Relaxed surfaces of BiSi7Hf7BO32 (Pmm2)

Miller indices refer to the conventional cell with roughly a = 6.5 Å, b = 13.1 Å, c = 6.0 Å. A slab's termination, or an adsorbate's site, needn't be the most stable one. Unless it was free, the lattice is the bulk crystal's, which may come from another functional.

A (010) slab (1 B, 1 Bi, 7 Hf, 32 O and 7 Si atoms), relaxed in r2SCAN+rVV10 with the first 20 atoms held:
48
Lattice="5.9534 0 0 0 6.5415 0 0 0 27.2803" pbc="T T F"
Hf 3.035 3.271 11.936
Si 1.509 0 12.023
Hf 4.464 0 12.047
O 2.577 1.21 12.009
O 4.912 2.055 12.001
Si 0.036 3.271 12.003
O 4.912 4.486 12.001
O 2.577 5.331 12.009
O 0.433 0 13.227
O 1.092 3.271 13.226
O 4.064 0 14.083
O 3.415 3.271 14.064
Hf 0.021 0 15.292
Si 2.989 0 15.292
O 1.919 1.208 15.292
O 5.551 2.055 15.292
Hf 1.511 3.271 15.292
Si 4.474 3.271 15.292
O 5.551 4.486 15.292
O 1.919 5.333 15.292
O 4.088 0 7.404
O 3.407 3.271 7.695
O 1.862 1.216 8.517
O 1.862 5.325 8.517
Si 2.961 0 8.565
Bi 5.794 0 8.714
O 5.531 2.212 8.686
B 4.378 3.271 8.72
O 5.531 4.33 8.686
Hf 1.597 3.271 8.799
O 3.908 0 9.925
O 3.511 3.271 9.935
O 0.388 0 10.825
O 1.143 3.271 10.802
O 4.082 0 16.5
O 3.386 3.271 16.503
O 0.483 0 17.348
O 1.036 3.271 17.35
Hf 4.538 0 18.525
Hf 2.93 3.271 18.528
Si 1.46 0 18.695
O 2.61 1.18 18.699
O 4.859 2.091 18.697
Si 0.055 3.271 18.694
O 4.859 4.451 18.697
O 2.61 5.362 18.699
O 0.254 0 19.752
O 1.26 3.271 19.754

A (010) slab (1 B, 1 Bi, 7 Hf, 32 O and 7 Si atoms), relaxed in r2SCAN+rVV10 with the first 20 atoms held:
48
Lattice="5.9534 0 0 0 6.5415 0 0 0 27.2764" pbc="T T F"
Si 2.932 0 11.992
Bi 5.868 0 11.992
O 1.861 1.212 11.992
O 5.495 2.17 11.992
Hf 1.51 3.271 11.992
B 4.387 3.271 11.992
O 5.495 4.372 11.992
O 1.861 5.33 11.992
O 3.478 3.271 13.13
O 3.985 0 13.227
O 0.384 0 14.093
O 1.129 3.271 14.061
Hf 3.035 3.271 15.193
Si 1.509 0 15.28
Hf 4.464 0 15.304
O 2.577 1.21 15.266
O 4.912 2.055 15.258
Si 0.036 3.271 15.26
O 4.912 4.486 15.258
O 2.577 5.331 15.266
O 0.265 0 7.516
O 1.295 3.271 7.563
Si 1.478 0 8.563
O 2.617 1.179 8.582
O 4.879 2.088 8.597
Si 0.084 3.271 8.609
O 4.879 4.454 8.597
O 2.617 5.362 8.582
Hf 4.515 0 8.724
Hf 2.979 3.271 8.848
O 0.417 0 9.878
O 1.069 3.271 9.948
O 3.987 0 10.745
O 3.457 3.271 10.854
O 0.419 0 16.484
O 1.123 3.271 16.467
O 4.013 0 17.34
O 3.47 3.271 17.288
Hf 5.927 0 18.516
Hf 1.585 3.271 18.474
O 5.602 2.089 18.639
Si 4.455 3.271 18.627
O 5.602 4.453 18.639
Si 3.046 0 18.695
O 1.895 1.178 18.694
O 1.895 5.363 18.694
O 4.261 0 19.743
O 3.26 3.271 19.696

A (100) slab (2 B, 2 Bi, 14 Hf, 64 O and 14 Si atoms), relaxed in r2SCAN+rVV10 with the first 40 atoms held:
96
Lattice="5.9534 0 0 0 13.1143 0 0 0 27.2397" pbc="T T F"
Si 2.932 0 11.986
Bi 5.868 0 11.986
O 3.985 1.235 11.986
O 0.384 2.101 11.986
Si 1.509 3.289 11.986
Hf 4.464 3.312 11.986
O 0.433 4.492 11.986
O 4.064 5.348 11.986
Hf 0.021 6.557 11.986
Si 2.989 6.557 11.986
O 4.064 7.766 11.986
O 0.433 8.622 11.986
Si 1.509 9.826 11.986
Hf 4.464 9.802 11.986
O 0.384 11.013 11.986
O 3.985 11.879 11.986
O 1.861 0 13.198
O 2.577 3.274 13.196
O 1.919 6.557 13.194
O 2.577 9.84 13.196
O 4.912 3.266 14.041
O 5.551 6.557 14.042
O 4.912 9.848 14.041
O 5.495 0 14.156
Hf 1.51 0 15.257
B 4.387 0 15.257
O 3.478 1.139 15.257
O 1.129 2.069 15.257
Hf 3.035 3.201 15.257
Si 0.036 3.269 15.257
O 1.092 4.491 15.257
O 3.415 5.33 15.257
Hf 1.511 6.557 15.257
Si 4.474 6.557 15.257
O 3.415 7.785 15.257
O 1.092 8.623 15.257
Si 0.036 9.846 15.257
Hf 3.035 9.913 15.257
O 1.129 11.045 15.257
O 3.478 11.976 15.257
O 4.668 3.295 7.506
O 5.69 6.557 7.539
O 4.668 9.819 7.506
O 5.357 0 7.757
B 4.075 0 8.224
O 3.263 1.126 8.422
O 3.263 11.988 8.422
O 1.046 2.085 8.509
O 1.046 11.029 8.509
Si 5.875 3.277 8.567
O 1.083 4.45 8.586
O 3.333 5.368 8.59
Si 4.478 6.557 8.595
O 3.333 7.746 8.59
O 1.083 8.664 8.586
Si 5.875 9.837 8.567
Hf 3.016 3.226 8.722
Hf 3.016 9.888 8.722
Hf 1.267 0 8.783
Hf 1.415 6.557 8.751
O 4.901 3.265 9.915
O 5.474 6.557 9.94
O 4.901 9.849 9.915
O 5.546 0 10.015
O 1.971 0 10.706
O 2.572 3.276 10.763
O 1.892 6.557 10.782
O 2.572 9.838 10.763
O 5.507 0 16.352
O 4.898 3.268 16.481
O 5.567 6.557 16.477
O 4.898 9.846 16.481
O 1.962 0 17.326
O 2.527 3.281 17.328
O 1.968 6.557 17.329
O 2.527 9.833 17.328
Bi 0.013 0 18.419
Hf 4.402 3.315 18.484
Hf 0.068 6.557 18.482
Hf 4.402 9.799 18.484
Si 2.909 0 18.677
O 4.02 1.214 18.706
O 0.345 2.157 18.683
Si 1.546 3.307 18.66
O 0.393 4.475 18.668
O 4.092 5.38 18.681
Si 2.937 6.557 18.671
O 4.092 7.734 18.681
O 0.393 8.639 18.668
Si 1.546 9.807 18.66
O 0.345 10.957 18.683
O 4.02 11.9 18.706
O 2.732 3.296 19.735
O 1.734 6.557 19.731
O 2.732 9.819 19.735
O 1.719 0 19.788

A (110) slab (2 B, 2 Bi, 14 Hf, 64 O and 14 Si atoms), relaxed in r2SCAN+rVV10 with the first 44 atoms held:
96
Lattice="5.9534 0 0 0 14.6552 0 0 0 28.8794" pbc="T T F"
O 4.912 0.914 11.882
O 2.577 8.229 11.894
O 3.478 3.361 12.02
O 4.064 10.625 12.051
O 1.129 2.529 12.435
O 0.433 9.859 12.433
O 5.495 4.871 12.497
O 1.919 12.247 12.592
Hf 3.035 1.515 12.94
Si 0.036 1.455 12.97
Si 1.509 8.782 12.97
Hf 4.464 8.803 12.96
O 1.861 5.299 13.354
O 5.551 12.625 13.351
O 1.092 0.361 13.516
O 0.384 7.72 13.5
O 3.985 6.945 13.887
O 3.415 14.266 13.89
O 4.912 2 14.057
O 2.577 9.31 14.06
Si 2.932 5.84 14.438
Bi 5.868 5.84 14.438
Hf 1.511 13.167 14.438
Si 4.474 13.167 14.438
O 2.577 2.37 14.817
O 4.912 9.68 14.819
O 3.985 4.735 14.989
O 3.415 12.069 14.986
O 0.384 3.959 15.376
O 1.092 11.319 15.36
O 1.861 6.381 15.523
O 5.551 13.71 15.526
Si 1.509 2.897 15.906
Hf 4.464 2.876 15.917
Si 0.036 10.224 15.906
Hf 3.035 10.164 15.936
O 1.919 14.088 16.284
O 0.433 1.82 16.443
O 5.495 6.808 16.38
O 1.129 9.151 16.442
O 4.064 1.054 16.825
O 3.478 8.318 16.857
O 2.577 3.45 16.983
O 4.912 10.765 16.995
O 1.619 2.645 7.396
O 4.095 3.872 7.777
Si 2.892 2.942 8.423
Bi 5.849 2.966 8.718
O 3.916 1.763 9.01
O 4.728 6.927 8.97
O 2.698 14.076 8.982
O 1.384 8.116 9.33
O 0.321 0.944 9.371
O 1.949 3.512 9.652
Si 0.068 7.324 9.9
Si 1.514 14.565 9.94
Hf 4.36 14.624 10.107
Hf 3.067 7.185 10.165
O 0.36 13.523 10.45
O 1.053 6.123 10.525
O 1.744 11.158 10.466
O 5.486 3.848 10.579
O 4.075 12.683 10.865
O 2.502 0.514 11.13
O 3.477 5.407 11.06
O 4.991 7.98 11.077
Si 2.928 11.645 11.431
Hf 1.522 4.385 11.521
B 4.398 4.387 11.579
Hf 0.063 11.725 11.568
Hf 1.491 7.278 17.291
B 4.393 7.34 17.413
Hf 0.024 14.622 17.397
Si 2.993 14.625 17.366
O 4.99 3.881 17.723
O 2.527 11.016 17.796
O 3.435 6.345 17.898
O 4.076 13.53 17.899
O 5.512 7.758 18.21
O 1.924 0.57 18.436
O 1.176 5.562 18.448
O 0.539 12.855 18.397
Hf 3.133 4.451 18.757
Hf 4.497 11.712 18.759
Si 0.011 4.503 18.923
Si 1.528 11.635 18.996
O 5.479 0.848 19.224
O 1.157 3.444 19.479
O 0.225 10.803 19.543
O 3.502 2.663 19.819
O 4.776 5.008 19.87
O 2.83 11.974 19.937
Hf 1.53 1.56 20.197
Si 4.5 1.468 20.443
O 3.194 0.64 20.997
O 5.811 1.79 21.375

A (120) slab (3 B, 3 Bi, 21 Hf, 96 O and 21 Si atoms), relaxed in r2SCAN+rVV10 with the first 48 atoms held:
144
Lattice="5.9534 0 0 0 18.5242 0 0 0 28.3167" pbc="T T F"
O 5.551 1.43 12.138
O 3.415 3.157 12.131
O 2.577 6.067 12.138
O 2.577 15.323 12.144
O 0.433 17.04 12.141
O 0.384 7.752 12.167
O 5.495 10.772 12.218
O 3.478 12.356 12.194
Hf 1.511 2.288 12.998
Si 4.474 2.288 12.998
Si 1.509 6.912 13.005
Hf 4.464 6.895 13.022
Hf 1.51 11.55 12.998
B 4.387 11.55 12.998
Si 1.509 16.188 12.991
Hf 4.464 16.205 12.974
O 3.478 10.744 13.802
O 5.495 12.328 13.778
O 0.384 15.348 13.829
O 3.415 1.419 13.865
O 5.551 3.146 13.858
O 0.433 6.06 13.855
O 2.577 7.777 13.852
O 2.577 17.033 13.858
O 4.912 8.379 14.444
O 3.985 14.734 14.441
O 1.092 0.825 14.457
O 1.919 3.745 14.458
O 4.064 5.454 14.459
O 1.129 10.085 14.459
O 1.861 13.004 14.456
O 4.912 17.624 14.462
Hf 0.021 4.598 15.314
Si 2.989 4.598 15.314
Si 0.036 9.236 15.306
Hf 3.035 9.284 15.259
Si 2.932 13.86 15.314
Bi 5.868 13.86 15.314
Si 0.036 18.484 15.321
Hf 3.035 18.436 15.368
O 4.912 0.817 16.183
O 4.064 3.742 16.168
O 1.919 5.451 16.169
O 1.092 8.37 16.17
O 4.912 10.096 16.165
O 3.985 12.986 16.186
O 1.861 14.716 16.172
O 1.129 17.635 16.168
O 2.744 6.832 7.316
O 2.789 1.697 7.387
O 0.181 2.951 7.422
O 2.788 10.962 7.382
O 0.194 12.215 7.372
O 3.185 16.749 7.432
O 5.204 6.44 7.53
O 5.79 15.519 7.457
B 3.893 6.418 7.965
Si 1.486 2.304 8.18
Si 1.504 11.618 8.157
Si 4.485 16.144 8.232
Hf 4.46 2.291 8.432
Hf 4.461 11.598 8.421
Hf 1.013 6.941 8.452
Hf 1.514 16.146 8.476
O 0.504 1.317 9.111
O 0.458 10.701 9.115
O 2.5 12.567 9.105
O 2.471 3.241 9.154
O 3.59 5.874 9.195
O 3.501 15.211 9.21
O 5.469 17.13 9.166
O 5.494 8.071 9.259
O 2.039 8.275 9.674
O 4.065 0.844 9.819
O 0.999 5.465 9.789
O 1.912 17.619 9.843
O 4.873 3.66 9.884
O 3.975 10.218 9.85
O 4.906 12.993 9.851
O 1.1 14.745 9.887
Si 2.962 9.181 10.605
Hf 0.017 18.506 10.647
Hf 2.978 4.607 10.653
Si 5.931 4.576 10.703
Bi 5.9 9.35 10.743
Hf 3.028 13.806 10.728
Si 0.029 13.852 10.716
Si 2.989 18.504 10.676
O 1.922 0.844 11.521
O 1.087 3.762 11.54
O 1.878 10.045 11.502
O 1.123 12.989 11.535
O 4.057 17.653 11.535
O 4.885 5.432 11.572
O 3.994 8.397 11.578
O 4.915 14.706 11.576
O 2.583 1.409 16.794
O 0.433 3.126 16.779
O 5.551 6.062 16.761
O 3.417 7.791 16.754
O 2.574 10.683 16.784
O 0.389 12.371 16.812
O 5.491 15.388 16.798
O 3.48 16.954 16.768
B 4.393 16.148 17.543
Si 1.497 2.262 17.629
Hf 4.469 2.289 17.631
Hf 1.512 6.933 17.627
Si 4.482 6.931 17.602
Si 1.516 11.538 17.647
Hf 1.521 16.168 17.607
Hf 4.468 11.515 17.682
O 5.468 16.95 18.308
O 3.409 6.04 18.446
O 3.481 15.337 18.356
O 0.388 1.389 18.456
O 2.571 3.146 18.476
O 5.559 7.8 18.463
O 0.438 10.662 18.494
O 2.595 12.432 18.465
O 1.001 5.559 19.143
O 1.059 14.839 19.108
O 1.956 17.541 19.119
O 3.912 0.907 19.197
O 4.973 3.631 19.152
O 2.011 8.258 19.172
O 3.978 10.18 19.189
O 5.01 12.909 19.168
Hf 2.988 4.613 19.849
Hf 3.081 13.956 19.786
Hf 0.022 9.209 19.883
Bi 5.846 18.336 19.853
Si 0.014 4.601 20.099
Si 2.994 9.208 20.14
Si 0.082 13.898 20.082
Si 2.89 18.477 20.101
O 4.744 14.573 20.835
O 1.319 3.987 20.885
O 4.663 5.221 20.88
O 4.303 8.589 20.911
O 1.688 9.813 20.927
O 1.398 13.312 20.862
O 1.629 0.57 20.98
O 4.069 17.774 21.011

A (010) slab (1 B, 1 Bi, 7 Hf, 32 O and 7 Si atoms), relaxed in r2SCAN+rVV10 with the first 20 atoms held:
48
Lattice="5.9481 0 0 0 6.5398 0 0 0 27.2731" pbc="T T F"
Si 2.93 0 11.991
Bi 5.864 0 11.991
O 1.861 1.213 11.991
O 5.493 2.17 11.991
Hf 1.509 3.27 11.991
B 4.379 3.27 11.991
O 5.493 4.369 11.991
O 1.861 5.327 11.991
O 3.472 3.27 13.13
O 3.981 0 13.228
O 0.382 0 14.096
O 1.13 3.27 14.06
Hf 3.031 3.27 15.194
Si 1.508 0 15.282
Hf 4.461 0 15.303
O 2.577 1.209 15.267
O 4.904 2.056 15.257
Si 0.036 3.27 15.259
O 4.904 4.484 15.257
O 2.577 5.33 15.267
O 0.264 0 7.513
O 1.296 3.27 7.56
Si 1.477 0 8.561
O 2.616 1.179 8.58
O 4.875 2.087 8.595
Si 0.086 3.27 8.607
O 4.875 4.452 8.595
O 2.616 5.361 8.58
Hf 4.511 0 8.722
Hf 2.977 3.27 8.846
O 0.418 0 9.877
O 1.07 3.27 9.946
O 3.985 0 10.744
O 3.455 3.27 10.853
O 0.419 0 16.486
O 1.12 3.27 16.467
O 4.01 0 17.341
O 3.466 3.27 17.29
Hf 5.922 0 18.518
Hf 1.582 3.27 18.475
O 5.596 2.088 18.64
Si 4.449 3.27 18.629
O 5.596 4.452 18.64
Si 3.044 0 18.697
O 1.894 1.178 18.696
O 1.894 5.362 18.696
O 4.258 0 19.745
O 3.255 3.27 19.699

A (100) slab (2 B, 2 Bi, 14 Hf, 64 O and 14 Si atoms), relaxed in r2SCAN+rVV10 with the first 40 atoms held:
96
Lattice="5.9481 0 0 0 13.1108 0 0 0 27.2367" pbc="T T F"
Si 2.93 0 11.984
Bi 5.864 0 11.984
O 3.981 1.236 11.984
O 0.382 2.104 11.984
Si 1.508 3.29 11.984
Hf 4.461 3.312 11.984
O 0.43 4.491 11.984
O 4.062 5.348 11.984
Hf 0.02 6.555 11.984
Si 2.986 6.555 11.984
O 4.062 7.763 11.984
O 0.43 8.619 11.984
Si 1.508 9.821 11.984
Hf 4.461 9.799 11.984
O 0.382 11.006 11.984
O 3.981 11.875 11.984
O 1.861 0 13.197
O 2.577 3.276 13.194
O 1.914 6.555 13.191
O 2.577 9.835 13.194
O 4.904 3.266 14.04
O 5.549 6.555 14.04
O 4.904 9.845 14.04
O 5.493 0 14.155
Hf 1.509 0 15.254
B 4.379 0 15.254
O 3.472 1.138 15.254
O 1.13 2.069 15.254
Hf 3.031 3.203 15.254
Si 0.036 3.267 15.254
O 1.094 4.489 15.254
O 3.409 5.329 15.254
Hf 1.509 6.555 15.254
Si 4.47 6.555 15.254
O 3.409 7.782 15.254
O 1.094 8.622 15.254
Si 0.036 9.844 15.254
Hf 3.031 9.908 15.254
O 1.13 11.042 15.254
O 3.472 11.973 15.254
O 4.663 3.294 7.502
O 5.686 6.555 7.534
O 4.663 9.817 7.502
O 5.354 0 7.754
B 4.072 0 8.222
O 3.261 1.126 8.421
O 3.261 11.985 8.421
O 1.046 2.084 8.506
O 1.046 11.026 8.506
Si 5.869 3.276 8.564
O 1.082 4.449 8.582
O 3.331 5.367 8.586
Si 4.475 6.555 8.591
O 3.331 7.744 8.586
O 1.082 8.662 8.582
Si 5.869 9.835 8.564
Hf 3.012 3.225 8.718
Hf 1.415 6.555 8.748
Hf 3.012 9.885 8.718
Hf 1.267 0 8.78
O 4.896 3.265 9.912
O 5.47 6.555 9.936
O 4.896 9.846 9.912
O 5.54 0 10.013
O 1.968 0 10.705
O 2.569 3.277 10.761
O 1.891 6.555 10.779
O 2.569 9.833 10.761
O 5.5 0 16.35
O 4.894 3.268 16.479
O 5.561 6.555 16.475
O 4.894 9.843 16.479
O 1.96 0 17.325
O 2.525 3.281 17.327
O 1.965 6.555 17.328
O 2.525 9.83 17.327
Bi 0.011 0 18.416
Hf 4.399 3.315 18.483
Hf 0.066 6.555 18.481
Hf 4.399 9.796 18.483
Si 2.905 0 18.677
O 4.016 1.213 18.706
O 0.345 2.156 18.681
Si 1.545 3.306 18.659
O 0.392 4.474 18.668
O 4.087 5.379 18.68
Si 2.933 6.555 18.67
O 4.087 7.732 18.68
O 0.392 8.637 18.668
Si 1.545 9.805 18.659
O 0.345 10.955 18.681
O 4.016 11.897 18.706
O 2.73 3.294 19.735
O 1.731 6.555 19.731
O 2.73 9.816 19.735
O 1.714 0 19.787

A (120) slab (3 B, 3 Bi, 21 Hf, 96 O and 21 Si atoms), relaxed in r2SCAN+rVV10 with the first 48 atoms held:
144
Lattice="5.9481 0 0 0 18.5195 0 0 0 28.3138" pbc="T T F"
O 5.549 1.43 12.137
O 3.409 3.155 12.13
O 2.577 6.064 12.138
O 2.577 15.321 12.141
O 0.43 17.036 12.139
O 0.382 7.748 12.167
O 5.493 10.771 12.218
O 3.472 12.353 12.192
Hf 1.509 2.287 12.996
Si 4.47 2.287 12.996
Si 1.508 6.908 13.005
Hf 4.461 6.893 13.02
Hf 1.509 11.547 12.996
B 4.379 11.547 12.996
Si 1.508 16.186 12.987
Hf 4.461 16.201 12.972
O 3.472 10.741 13.8
O 5.493 12.324 13.774
O 0.382 15.346 13.825
O 3.409 1.419 13.862
O 5.549 3.145 13.855
O 0.43 6.058 13.853
O 2.577 7.773 13.851
O 2.577 17.03 13.853
O 4.904 8.378 14.443
O 3.981 14.732 14.438
O 1.094 0.824 14.456
O 1.914 3.744 14.456
O 4.062 5.452 14.458
O 1.13 10.082 14.457
O 1.861 13 14.452
O 4.904 17.62 14.46
Hf 0.02 4.597 15.311
Si 2.986 4.597 15.311
Si 0.036 9.234 15.303
Hf 3.031 9.279 15.258
Si 2.93 13.856 15.311
Bi 5.864 13.856 15.311
Si 0.036 18.479 15.318
Hf 3.031 18.433 15.364
O 4.904 0.816 16.179
O 4.062 3.742 16.164
O 1.914 5.449 16.165
O 1.094 8.369 16.166
O 4.904 10.093 16.162
O 3.981 12.981 16.184
O 1.861 14.713 16.169
O 1.13 17.63 16.165
O 2.742 6.833 7.31
O 2.786 1.697 7.38
O 0.181 2.953 7.416
O 2.786 10.957 7.377
O 0.193 12.211 7.366
O 3.182 16.746 7.426
O 5.2 6.439 7.525
O 5.785 15.514 7.451
B 3.89 6.417 7.96
Si 1.485 2.304 8.174
Si 1.502 11.614 8.152
Si 4.481 16.141 8.226
Hf 4.456 2.291 8.427
Hf 1.012 6.939 8.448
Hf 4.458 11.594 8.417
Hf 1.513 16.142 8.47
O 0.503 1.317 9.105
O 2.469 3.241 9.149
O 0.458 10.697 9.111
O 2.499 12.564 9.099
O 3.586 5.873 9.189
O 3.497 15.207 9.204
O 5.465 17.126 9.159
O 5.488 8.069 9.257
O 2.037 8.273 9.671
O 4.061 0.845 9.815
O 0.999 5.464 9.786
O 3.971 10.216 9.848
O 4.901 12.989 9.847
O 1.91 17.614 9.839
O 4.869 3.658 9.881
O 1.099 14.742 9.883
Hf 2.976 4.606 10.649
Si 2.959 9.178 10.602
Hf 0.017 18.502 10.642
Si 5.925 4.575 10.699
Bi 5.895 9.347 10.741
Si 0.029 13.849 10.712
Hf 3.025 13.804 10.723
Si 2.986 18.5 10.672
O 1.92 0.844 11.517
O 1.087 3.762 11.536
O 1.876 10.041 11.499
O 1.124 12.986 11.531
O 4.055 17.65 11.531
O 4.88 5.43 11.568
O 3.991 8.395 11.576
O 4.91 14.702 11.572
O 2.581 1.41 16.793
O 0.431 3.125 16.778
O 5.547 6.061 16.761
O 3.413 7.788 16.753
O 2.572 10.68 16.784
O 0.389 12.368 16.811
O 5.487 15.385 16.796
O 3.477 16.95 16.767
B 4.39 16.144 17.541
Si 1.496 2.262 17.628
Hf 4.465 2.289 17.629
Hf 1.51 6.931 17.626
Si 4.478 6.929 17.602
Si 1.515 11.535 17.646
Hf 1.522 16.164 17.605
Hf 4.464 11.512 17.681
O 5.464 16.947 18.306
O 3.405 6.037 18.446
O 3.479 15.333 18.354
O 0.387 1.387 18.454
O 2.568 3.146 18.475
O 5.554 7.798 18.462
O 0.437 10.659 18.493
O 2.593 12.429 18.465
O 1.001 5.557 19.144
O 1.059 14.836 19.108
O 1.955 17.536 19.119
O 3.908 0.908 19.197
O 4.968 3.63 19.153
O 2.009 8.256 19.173
O 3.975 10.177 19.19
O 5.006 12.906 19.169
Hf 2.985 4.611 19.85
Hf 3.079 13.953 19.786
Hf 0.022 9.207 19.884
Bi 5.841 18.331 19.853
Si 0.013 4.599 20.101
Si 2.991 9.206 20.142
Si 0.083 13.896 20.082
Si 2.887 18.473 20.102
O 4.741 14.571 20.836
O 1.317 3.984 20.886
O 4.658 5.22 20.881
O 4.299 8.585 20.912
O 1.686 9.812 20.928
O 1.398 13.309 20.863
O 1.626 0.57 20.981
O 4.066 17.77 21.012

A (110) slab (2 B, 2 Bi, 14 Hf, 64 O and 14 Si atoms), relaxed in r2SCAN+rVV10 with the first 44 atoms held:
96
Lattice="5.9481 0 0 0 14.6514 0 0 0 28.8757" pbc="T T F"
O 4.904 0.914 11.882
O 2.577 8.23 11.893
O 3.472 3.36 12.019
O 4.062 10.624 12.05
O 1.13 2.527 12.435
O 0.43 9.857 12.433
O 5.493 4.869 12.495
O 1.914 12.243 12.591
Hf 3.031 1.512 12.941
Si 0.036 1.455 12.97
Si 1.508 8.783 12.969
Hf 4.461 8.802 12.959
O 1.861 5.297 13.352
O 5.549 12.622 13.351
O 1.094 0.362 13.515
O 0.382 7.721 13.498
O 3.981 6.944 13.885
O 3.409 14.261 13.89
O 4.904 1.998 14.056
O 2.577 9.309 14.057
Si 2.93 5.838 14.437
Bi 5.864 5.838 14.437
Hf 1.509 13.164 14.437
Si 4.47 13.164 14.437
O 2.577 2.367 14.817
O 4.904 9.678 14.819
O 3.981 4.732 14.989
O 3.409 12.067 14.985
O 0.382 3.955 15.377
O 1.094 11.315 15.36
O 1.861 6.379 15.522
O 5.549 13.706 15.524
Si 1.508 2.894 15.906
Hf 4.461 2.875 15.915
Si 0.036 10.222 15.905
Hf 3.031 10.164 15.934
O 1.914 14.085 16.283
O 0.43 1.819 16.442
O 5.493 6.807 16.38
O 1.13 9.149 16.44
O 4.062 1.053 16.824
O 3.472 8.316 16.855
O 2.577 3.447 16.982
O 4.904 10.762 16.992
O 1.616 2.646 7.392
O 4.092 3.873 7.773
Si 2.889 2.943 8.419
Bi 5.844 2.967 8.716
O 3.912 1.764 9.006
O 4.725 6.925 8.966
O 2.696 14.072 8.978
O 1.385 8.116 9.328
O 0.321 0.945 9.369
O 1.947 3.513 9.648
Si 0.069 7.323 9.897
Si 1.513 14.562 9.937
Hf 4.355 14.622 10.105
Hf 3.066 7.184 10.163
O 0.358 13.52 10.446
O 1.053 6.122 10.523
O 1.742 11.154 10.465
O 5.481 3.845 10.578
O 4.07 12.681 10.865
O 2.499 0.514 11.127
O 3.476 5.406 11.059
O 4.987 7.979 11.074
Si 2.924 11.642 11.431
Hf 1.522 4.384 11.519
B 4.394 4.385 11.578
Hf 0.061 11.722 11.566
Hf 1.492 7.276 17.291
B 4.39 7.339 17.411
Hf 0.023 14.617 17.397
Si 2.99 14.621 17.364
O 4.986 3.88 17.724
O 2.525 11.013 17.797
O 3.434 6.343 17.898
O 4.071 13.525 17.897
O 5.507 7.76 18.209
O 1.923 0.57 18.435
O 1.176 5.561 18.449
O 0.538 12.85 18.398
Hf 3.131 4.449 18.757
Hf 4.492 11.707 18.759
Si 0.011 4.503 18.924
Si 1.526 11.631 18.997
O 5.475 0.846 19.226
O 1.157 3.443 19.48
O 0.223 10.796 19.543
O 3.499 2.661 19.82
O 4.772 5.007 19.872
O 2.827 11.969 19.939
Hf 1.529 1.558 20.197
Si 4.496 1.466 20.445
O 3.191 0.638 20.999
O 5.806 1.788 21.377

A (010) slab (2 B, 2 Bi, 14 Hf, 64 O and 14 Si atoms), relaxed in r2SCAN+rVV10 with the first 52 atoms held:
96
Lattice="5.9481 0 0 0 6.5398 0 0 0 40.3839" pbc="T T F"
O 3.472 3.27 13.13
O 3.981 0 13.228
O 0.382 0 14.096
O 1.13 3.27 14.06
Hf 3.031 3.27 15.194
Si 1.508 0 15.282
Hf 4.461 0 15.303
O 2.577 1.209 15.267
O 4.904 2.056 15.257
Si 0.036 3.27 15.259
O 4.904 4.484 15.257
O 2.577 5.33 15.267
O 0.43 0 16.483
O 1.094 3.27 16.48
O 4.062 0 17.339
O 3.409 3.27 17.321
Hf 0.02 0 18.547
Si 2.986 0 18.547
O 1.914 1.207 18.547
O 5.549 2.056 18.547
Hf 1.509 3.27 18.547
Si 4.47 3.27 18.547
O 5.549 4.484 18.547
O 1.914 5.333 18.547
O 4.062 0 19.754
O 3.409 3.27 19.773
O 0.43 0 20.611
O 1.094 3.27 20.613
Si 1.508 0 21.812
Hf 4.461 0 21.791
O 2.577 1.209 21.826
O 4.904 2.056 21.837
Si 0.036 3.27 21.835
O 4.904 4.484 21.837
O 2.577 5.33 21.826
Hf 3.031 3.27 21.899
O 0.382 0 22.998
O 1.13 3.27 23.033
O 3.981 0 23.866
O 3.472 3.27 23.964
Si 2.93 0 25.102
Bi 5.864 0 25.102
O 1.861 1.213 25.102
O 5.493 2.17 25.102
Hf 1.509 3.27 25.102
B 4.379 3.27 25.102
O 5.493 4.369 25.102
O 1.861 5.327 25.102
O 3.472 3.27 26.24
O 3.981 0 26.338
O 0.382 0 27.207
O 1.13 3.27 27.171
O 0.268 0 7.513
O 1.298 3.27 7.564
Si 1.481 0 8.559
O 2.618 1.179 8.582
O 4.875 2.087 8.594
Si 0.084 3.27 8.606
O 4.875 4.453 8.594
O 2.618 5.361 8.582
Hf 4.512 0 8.722
Hf 2.98 3.27 8.857
O 0.423 0 9.876
O 1.061 3.27 9.95
O 3.996 0 10.743
O 3.452 3.27 10.857
Si 2.94 0 11.988
Bi 5.887 0 11.988
O 1.873 1.215 11.988
O 5.476 2.167 12.002
Hf 1.483 3.27 11.992
B 4.382 3.27 12.007
O 5.476 4.373 12.002
O 1.873 5.324 11.988
Hf 3.045 3.27 28.297
Si 1.496 0 28.398
Hf 4.437 0 28.436
O 2.563 1.212 28.38
O 4.917 2.05 28.364
Si 0.039 3.27 28.363
O 4.917 4.49 28.364
O 2.563 5.328 28.38
O 0.41 0 29.605
O 1.12 3.27 29.577
O 3.468 3.27 30.395
O 3.997 0 30.464
Hf 5.921 0 31.639
Hf 1.58 3.27 31.581
O 5.594 2.088 31.749
Si 4.449 3.27 31.737
O 5.594 4.452 31.749
Si 3.038 0 31.825
O 1.889 1.178 31.822
O 1.889 5.362 31.822
O 3.255 3.27 32.805
O 4.257 0 32.868
